Relaxed structures from a DFT study of interstitial Cl at the 30° Shockley partial in Si (Fd-3m)

They can include metastable forms and reference structures, such as a clean host or a free molecule. Learned potentials proposed many of the starting structures, and made any amorphous part.

The defect in the dipole's cell (ClSi576, charge -1), relaxed in r2SCAN:
577
Lattice="20.5541 -18.8822 0.9265 19.5229 18.8822 -0.7957 0 0 15.3992" pbc="T T T"
Si 11.992 9.03 -0.319
Si 27.567 9.819 -0.265
Si 16.497 5.889 -0.156
Si 25.378 6.669 -0.184
Si 25.361 9.017 -0.189
Si 14.234 9.804 -0.201
Si 14.274 12.17 -0.175
Si 16.549 3.533 -0.09
Si 23.219 3.531 -0.085
Si 23.167 5.883 -0.136
Si 18.722 6.668 -0.131
Si 18.706 9.024 -0.143
Si 20.93 9.806 -0.139
Si 20.943 12.162 -0.107
Si 23.163 12.947 -0.132
Si 16.515 12.954 -0.113
Si 23.204 15.303 -0.062
Si 16.598 15.314 -0.033
Si 18.833 16.112 -0.008
Si 12.384 -0.412 0.147
Si 18.909 -0.398 0.079
Si 14.555 0.39 0.073
Si 21.112 0.389 0.053
Si 25.699 -2.749 0.229
Si 29.616 -3.664 0.304
Si 12.426 -2.779 0.273
Si 10.289 -6.036 0.439
Si 10.288 -3.727 0.441
Si 30.29 -5.912 0.484
Si 8.05 -6.731 0.557
Si 5.886 -2.775 0.675
Si 33.267 -2.497 0.906
Si 5.963 -0.394 0.855
Si 3.8 0.409 0.947
Si 39.574 -0.401 1.075
Si 37.389 0.413 1.13
Si 4.075 2.764 1.169
Si 6.343 3.528 1.25
Si 6.383 5.892 1.325
Si 33.063 -0.191 1.378
Si 33.13 3.606 1.442
Si 33.135 5.947 1.484
Si 8.632 6.646 1.522
Si 28.699 6.708 1.604
Si 28.689 9.048 1.63
Si 10.873 9.838 1.579
Si 9.195 -0.625 1.722
Si 10.953 2.694 1.681
Si 30.927 2.833 1.652
Si 13.135 5.88 1.679
Si 26.502 5.891 1.726
Si 15.357 9.029 1.737
Si 24.253 9.797 1.746
Si 24.342 2.743 1.836
Si 13.176 3.518 1.762
Si 26.543 3.537 1.772
Si 19.838 5.882 1.802
Si 15.365 6.668 1.755
Si 22.055 6.664 1.791
Si 22.036 9.016 1.782
Si 17.59 9.809 1.78
Si 24.257 12.146 1.774
Si 17.614 12.168 1.815
Si 19.844 12.954 1.829
Si 28.853 -0.4 1.912
Si 24.466 0.39 1.924
Si 17.675 2.745 1.857
Si 19.892 3.528 1.858
Si 19.907 15.31 1.909
Si 22.129 16.108 1.889
Si 15.597 -0.401 2.045
Si 22.26 -0.4 1.968
Si 11.253 0.369 2.044
Si 17.8 0.393 2.002
Si 17.977 -16.099 2.102
Si 20.203 -15.314 2.084
Si 20.159 -3.537 2.115
Si 15.723 -2.754 2.134
Si 22.369 -2.752 2.117
Si 20.246 -12.957 2.157
Si 15.826 -12.155 2.21
Si 22.475 -12.181 2.174
Si 15.822 -9.807 2.235
Si 22.483 -9.823 2.203
Si 18.038 -9.026 2.199
Si 18.012 -6.674 2.186
Si 24.689 -6.692 2.224
Si 13.571 -5.907 2.249
Si 20.227 -5.891 2.176
Si 13.528 -3.554 2.198
Si 26.782 -3.549 2.226
Si 24.714 -9.05 2.25
Si 26.916 -5.905 2.303
Si 9.175 -2.885 2.332
Si 28.983 -2.73 2.335
Si 30.95 0.556 2.275
Si 29.197 -9.857 2.403
Si 11.386 -9.066 2.351
Si 11.376 -6.728 2.375
Si 31.436 -6.66 2.468
Si 6.945 -5.96 2.501
Si 6.968 -3.621 2.55
Si 33.699 -5.932 2.663
Si 7.266 0.363 2.704
Si 36.075 -2.759 2.843
Si 33.82 -3.582 2.861
Si 2.733 -0.406 2.866
Si 0.545 0.403 2.922
Si 36.353 -0.4 3.071
Si 7.487 2.704 3.158
Si 34.242 0.503 3.251
Si 34.24 2.856 3.349
Si 32.027 6.716 3.427
Si 9.756 3.433 3.541
Si 29.797 3.698 3.532
Si 9.757 5.822 3.479
Si 29.791 6.011 3.536
Si 11.989 9.027 3.533
Si 11.99 6.648 3.58
Si 27.582 9.804 3.582
Si 14.316 2.735 3.727
Si 27.651 2.762 3.695
Si 16.491 5.885 3.695
Si 23.178 5.881 3.711
Si 18.717 6.667 3.719
Si 25.39 6.67 3.66
Si 18.705 9.023 3.706
Si 25.368 9.019 3.658
Si 14.229 9.808 3.652
Si 20.929 9.807 3.71
Si 14.252 12.176 3.684
Si 20.949 12.164 3.742
Si 23.171 12.95 3.716
Si 16.498 12.953 3.741
Si 27.71 0.394 3.81
Si 21.02 2.743 3.79
Si 16.54 3.527 3.762
Si 23.229 3.528 3.76
Si 16.584 15.311 3.845
Si 23.227 15.307 3.785
Si 18.95 -0.395 3.917
Si 25.524 -0.397 3.889
Si 21.153 0.391 3.892
Si 18.818 16.11 3.853
Si 21.287 -16.111 4.003
Si 23.529 -15.32 4.028
Si 19.045 -2.749 4.031
Si 14.442 0.387 3.953
Si 16.925 -15.273 4.059
Si 23.583 -12.962 4.102
Si 16.937 -12.928 4.121
Si 19.154 -12.156 4.093
Si 19.151 -9.805 4.122
Si 21.373 -9.03 4.126
Si 21.345 -6.676 4.109
Si 16.901 -5.892 4.112
Si 23.568 -5.899 4.136
Si 16.841 -3.54 4.058
Si 23.478 -3.544 4.072
Si 12.417 -2.775 4.128
Si 25.682 -2.744 4.118
Si 12.231 -0.43 4.052
Si 25.825 -12.19 4.168
Si 12.508 -9.834 4.247
Si 25.844 -9.823 4.188
Si 14.713 -9.029 4.17
Si 14.692 -6.681 4.162
Si 28.079 -6.666 4.25
Si 28.084 -9.043 4.302
Si 10.246 -5.917 4.295
Si 10.229 -3.555 4.303
Si 30.331 -3.466 4.259
Si 8.049 -6.731 4.408
Si 30.32 -5.849 4.355
Si 5.928 -2.794 4.519
Si 6.144 -0.432 4.643
Si 32.616 -2.702 4.681
Si 30.947 0.611 4.725
Si 3.938 0.392 4.752
Si 39.529 -0.405 4.976
Si 4.094 2.756 5.009
Si 33.008 -0.375 5.051
Si 37.347 0.405 5.053
Si 6.357 3.518 5.083
Si 6.393 5.886 5.166
Si 33.132 3.644 5.282
Si 33.139 5.974 5.339
Si 30.937 2.866 5.372
Si 8.637 6.646 5.366
Si 10.874 9.84 5.431
Si 10.927 2.678 5.547
Si 13.126 5.867 5.532
Si 28.697 6.71 5.5
Si 28.688 9.049 5.502
Si 13.161 3.501 5.617
Si 26.539 3.542 5.621
Si 19.84 5.883 5.647
Si 26.497 5.894 5.582
Si 15.359 6.66 5.606
Si 22.057 6.664 5.633
Si 15.353 9.023 5.585
Si 22.036 9.015 5.627
Si 17.587 9.805 5.629
Si 24.252 9.795 5.592
Si 24.254 12.142 5.626
Si 28.983 -0.359 5.674
Si 17.678 2.747 5.701
Si 24.338 2.747 5.694
Si 19.893 3.53 5.703
Si 17.612 12.164 5.661
Si 19.844 12.951 5.675
Si 22.139 16.107 5.731
Si 15.628 -0.401 5.849
Si 22.244 -0.399 5.844
Si 17.821 0.395 5.821
Si 24.443 0.395 5.813
Si 19.912 15.308 5.755
Si 20.201 -15.312 5.946
Si 17.975 -16.104 5.969
Si 20.245 -12.954 6.012
Si 22.475 -12.171 6.028
Si 18.011 -6.671 6.041
Si 20.227 -5.89 6.028
Si 13.529 -3.558 6.045
Si 20.155 -3.537 5.971
Si 26.902 -3.514 6.046
Si 15.722 -2.754 5.973
Si 22.364 -2.752 5.976
Si 11.1 0.348 5.994
Si 15.83 -12.145 6.059
Si 15.824 -9.799 6.087
Si 22.49 -9.813 6.054
Si 18.04 -9.022 6.052
Si 24.724 -9.034 6.101
Si 24.71 -6.672 6.073
Si 13.574 -5.91 6.09
Si 26.943 -5.879 6.146
Si 29.144 -2.689 6.112
Si 11.386 -9.07 6.176
Si 11.379 -6.733 6.175
Si 29.201 -9.855 6.251
Si 31.439 -6.661 6.319
Si 9.152 -2.873 6.309
Si 6.941 -5.964 6.355
Si 6.955 -3.626 6.427
Si 33.683 -5.893 6.521
Si 33.723 -3.522 6.62
Si 35.994 -2.757 6.681
Si 2.799 -0.406 6.667
Si 0.611 0.401 6.738
Si 7.104 0.393 6.657
Si 36.165 -0.394 6.945
Si 9.153 -0.622 6.967
Si 7.459 2.723 7.027
Si 33.956 0.428 7.072
Si 34.165 2.792 7.18
Si 9.75 5.829 7.331
Si 32.024 6.726 7.283
Si 9.742 3.442 7.396
Si 29.849 3.539 7.379
Si 29.83 5.901 7.386
Si 11.987 6.649 7.429
Si 11.991 9.027 7.38
Si 27.567 9.817 7.432
Si 27.654 2.765 7.542
Si 16.497 5.889 7.543
Si 25.378 6.671 7.51
Si 25.361 9.018 7.507
Si 14.228 9.814 7.496
Si 14.254 12.183 7.521
Si 27.84 0.42 7.615
Si 14.33 2.735 7.573
Si 21.009 2.745 7.639
Si 16.548 3.533 7.61
Si 23.216 3.536 7.608
Si 23.166 5.886 7.56
Si 18.722 6.667 7.568
Si 18.707 9.022 7.554
Si 20.931 9.804 7.558
Si 20.945 12.159 7.59
Si 23.165 12.945 7.566
Si 16.499 12.956 7.584
Si 23.216 15.301 7.633
Si 25.625 -0.393 7.713
Si 21.109 0.393 7.745
Si 16.559 15.316 7.661
Si 18.808 16.11 7.686
Si 21.305 -16.112 7.849
Si 12.385 -0.413 7.847
Si 18.906 -0.395 7.774
Si 14.555 0.39 7.773
Si 16.87 -15.311 7.908
Si 23.543 -15.322 7.87
Si 23.59 -12.963 7.946
Si 19.136 -12.171 7.944
Si 16.821 -3.539 7.906
Si 23.519 -3.536 7.904
Si 19.02 -2.749 7.874
Si 25.748 -2.742 7.934
Si 16.913 -12.954 7.971
Si 25.832 -12.194 8.012
Si 19.147 -9.814 7.971
Si 25.848 -9.825 8.035
Si 14.705 -9.031 8.022
Si 21.371 -9.032 7.975
Si 14.679 -6.682 8.015
Si 21.351 -6.675 7.956
Si 16.888 -5.891 7.963
Si 23.576 -5.893 7.981
Si 12.425 -2.779 7.973
Si 12.49 -9.812 8.102
Si 28.086 -9.04 8.149
Si 28.082 -6.66 8.099
Si 10.289 -6.036 8.138
Si 10.288 -3.727 8.14
Si 30.316 -3.444 8.137
Si 30.317 -5.834 8.203
Si 8.052 -6.732 8.256
Si 5.895 -2.776 8.373
Si 32.589 -2.713 8.548
Si 5.97 -0.395 8.555
Si 3.809 0.41 8.647
Si 39.562 -0.405 8.775
Si 37.369 0.4 8.832
Si 4.079 2.765 8.868
Si 6.346 3.529 8.949
Si 32.821 -0.375 9.002
Si 6.385 5.893 9.024
Si 33.113 3.609 9.143
Si 33.132 5.949 9.185
Si 8.633 6.648 9.219
Si 28.696 6.712 9.306
Si 28.687 9.051 9.331
Si 10.875 9.839 9.279
Si 9.198 -0.626 9.422
Si 10.955 2.694 9.381
Si 30.904 2.867 9.354
Si 13.136 5.879 9.378
Si 26.496 5.901 9.424
Si 15.356 9.033 9.431
Si 24.254 9.796 9.444
Si 24.334 2.753 9.53
Si 13.177 3.518 9.462
Si 26.534 3.551 9.466
Si 19.838 5.883 9.501
Si 15.366 6.671 9.453
Si 22.056 6.665 9.489
Si 22.037 9.016 9.48
Si 17.59 9.808 9.475
Si 24.258 12.144 9.473
Si 17.613 12.167 9.505
Si 19.844 12.952 9.523
Si 28.816 -0.375 9.626
Si 24.454 0.402 9.61
Si 17.675 2.745 9.556
Si 19.892 3.529 9.557
Si 19.92 15.308 9.585
Si 22.139 16.107 9.576
Si 15.597 -0.4 9.744
Si 22.252 -0.396 9.659
Si 11.256 0.369 9.744
Si 17.801 0.394 9.701
Si 17.972 -16.112 9.803
Si 20.198 -15.317 9.784
Si 20.141 -3.539 9.798
Si 15.72 -2.753 9.834
Si 22.344 -2.75 9.784
Si 20.244 -12.961 9.857
Si 15.82 -12.156 9.91
Si 22.475 -12.179 9.873
Si 15.819 -9.808 9.934
Si 22.487 -9.82 9.902
Si 18.035 -9.028 9.897
Si 24.719 -9.043 9.948
Si 18.009 -6.676 9.884
Si 24.7 -6.681 9.921
Si 13.57 -5.905 9.949
Si 20.223 -5.892 9.87
Si 13.526 -3.553 9.9
Si 26.879 -3.528 9.899
Si 26.929 -5.888 9.994
Si 9.178 -2.885 10.033
Si 29.109 -2.7 9.994
Si 30.881 0.606 9.968
Si 29.2 -9.853 10.101
Si 11.383 -9.06 10.053
Si 11.374 -6.723 10.076
Si 31.445 -6.663 10.158
Si 6.947 -5.962 10.201
Si 6.971 -3.622 10.25
Si 33.693 -5.901 10.367
Si 7.271 0.364 10.405
Si 33.734 -3.537 10.464
Si 36.014 -2.768 10.522
Si 2.736 -0.407 10.56
Si 0.548 0.403 10.611
Si 36.291 -0.414 10.75
Si 34.122 0.385 10.853
Si 7.489 2.705 10.857
Si 34.201 2.767 11.016
Si 32.021 6.721 11.124
Si 9.758 3.434 11.24
Si 29.783 3.707 11.243
Si 9.758 5.826 11.178
Si 29.784 6.017 11.243
Si 11.994 9.03 11.23
Si 11.992 6.649 11.278
Si 14.232 9.815 11.348
Si 27.582 9.804 11.285
Si 14.317 2.736 11.427
Si 27.632 2.78 11.392
Si 16.492 5.886 11.393
Si 23.176 5.884 11.411
Si 18.718 6.667 11.419
Si 25.388 6.672 11.362
Si 18.705 9.024 11.404
Si 25.367 9.021 11.36
Si 20.93 9.807 11.409
Si 14.26 12.186 11.372
Si 20.95 12.164 11.438
Si 23.172 12.949 11.414
Si 16.508 12.953 11.435
Si 27.655 0.419 11.501
Si 21.019 2.745 11.489
Si 16.541 3.528 11.462
Si 23.227 3.532 11.46
Si 16.62 15.311 11.477
Si 23.226 15.307 11.48
Si 18.842 16.111 11.52
Si 18.95 -0.395 11.616
Si 25.484 -0.388 11.579
Si 21.152 0.393 11.589
Si 21.29 -16.112 11.699
Si 16.886 -15.311 11.749
Si 23.531 -15.321 11.725
Si 23.434 -3.552 11.722
Si 19.045 -2.749 11.725
Si 25.618 -2.741 11.717
Si 14.444 0.387 11.653
Si 16.917 -12.956 11.816
Si 23.582 -12.963 11.8
Si 19.137 -12.174 11.79
Si 19.141 -9.819 11.819
Si 21.363 -9.04 11.822
Si 21.334 -6.685 11.803
Si 16.901 -5.892 11.811
Si 23.554 -5.905 11.824
Si 16.841 -3.54 11.756
Si 12.418 -2.775 11.831
Si 12.233 -0.429 11.753
Si 25.824 -12.191 11.865
Si 12.505 -9.831 11.946
Si 25.842 -9.825 11.886
Si 14.711 -9.029 11.869
Si 14.692 -6.68 11.862
Si 28.075 -6.668 11.944
Si 28.082 -9.043 11.998
Si 10.245 -5.915 11.998
Si 30.315 -5.849 12.04
Si 10.229 -3.554 12.007
Si 30.315 -3.468 11.99
Si 8.049 -6.731 12.11
Si 5.928 -2.794 12.216
Si 6.145 -0.432 12.341
Si 32.632 -2.728 12.406
Si 3.939 0.392 12.448
Si 30.904 0.575 12.424
Si 39.52 -0.404 12.654
Si 37.333 0.407 12.715
Si 4.095 2.756 12.707
Si 32.978 -0.393 12.756
Si 6.358 3.519 12.782
Si 6.393 5.888 12.864
Si 33.118 3.617 12.95
Si 33.131 5.954 13.024
Si 30.92 2.838 13.072
Si 8.639 6.65 13.065
Si 10.881 9.846 13.129
Si 10.927 2.68 13.247
Si 13.127 5.869 13.232
Si 28.696 6.711 13.207
Si 28.688 9.05 13.206
Si 28.905 -0.374 13.347
Si 13.161 3.502 13.317
Si 26.534 3.546 13.328
Si 19.84 5.883 13.348
Si 26.495 5.897 13.286
Si 15.36 6.661 13.304
Si 22.057 6.664 13.336
Si 15.356 9.024 13.281
Si 22.035 9.016 13.329
Si 17.59 9.806 13.328
Si 24.252 9.795 13.295
Si 24.252 12.143 13.328
Si 17.68 2.746 13.402
Si 24.334 2.749 13.394
Si 19.895 3.53 13.404
Si 17.619 12.165 13.356
Si 19.849 12.953 13.373
Si 19.913 15.31 13.443
Si 22.138 16.108 13.425
Si 15.631 -0.401 13.55
Si 22.235 -0.4 13.544
Si 17.825 0.394 13.523
Si 24.43 0.397 13.516
Si 20.196 -15.316 13.638
Si 28.832 -2.74 13.644
Si 17.971 -16.107 13.654
Si 20.239 -12.961 13.708
Si 22.467 -12.181 13.725
Si 18.036 -9.027 13.749
Si 18.009 -6.675 13.739
Si 20.224 -5.893 13.725
Si 13.534 -3.558 13.747
Si 26.675 -3.565 13.655
Si 20.155 -3.539 13.664
Si 15.729 -2.755 13.675
Si 22.363 -2.753 13.659
Si 11.098 0.349 13.694
Si 15.822 -12.156 13.754
Si 15.82 -9.808 13.784
Si 22.476 -9.825 13.751
Si 24.706 -9.055 13.798
Si 24.677 -6.699 13.767
Si 13.576 -5.91 13.791
Si 26.9 -5.91 13.828
Si 29.202 -9.849 13.949
Si 11.386 -9.069 13.877
Si 11.38 -6.732 13.877
Si 31.452 -6.652 13.993
Si 9.148 -2.873 14.011
Si 6.939 -5.963 14.056
Si 6.95 -3.625 14.129
Si 33.713 -5.901 14.233
Si 33.907 -3.538 14.264
Si 36.128 -2.752 14.339
Si 2.794 -0.405 14.36
Si 0.603 0.401 14.425
Si 7.101 0.394 14.357
Si 36.202 -0.384 14.628
Si 9.15 -0.62 14.667
Si 34.012 0.481 14.724
Si 7.457 2.724 14.727
Si 34.185 2.831 14.854
Si 9.749 5.831 15.031
Si 32.028 6.714 14.976
Si 9.74 3.444 15.095
Si 29.856 3.522 15.084
Si 29.833 5.89 15.088
Si 11.987 6.651 15.13
Si 27.657 2.755 15.242
Si 27.834 0.407 15.318
Si 14.331 2.736 15.273
Si 21.011 2.742 15.341
Cl 31.237 -2.196 15.429
Si 25.614 -0.399 15.413
Si 21.3 -16.114 15.544
Si 16.888 -15.295 15.597
Si 23.539 -15.327 15.567
Si 23.584 -12.969 15.644
Si 19.141 -12.167 15.642
Si 16.834 -3.539 15.609
Si 23.486 -3.541 15.607
Si 19.037 -2.75 15.58
Si 16.919 -12.944 15.667
Si 25.826 -12.205 15.71
Si 19.146 -9.812 15.67
Si 25.832 -9.841 15.733
Si 14.706 -9.034 15.72
Si 21.369 -9.033 15.675
Si 14.682 -6.685 15.714
Si 21.345 -6.678 15.657
Si 16.891 -5.893 15.663
Si 23.568 -5.899 15.681
Si 12.492 -9.821 15.798
Si 28.035 -6.693 15.79
Si 28.068 -9.068 15.85
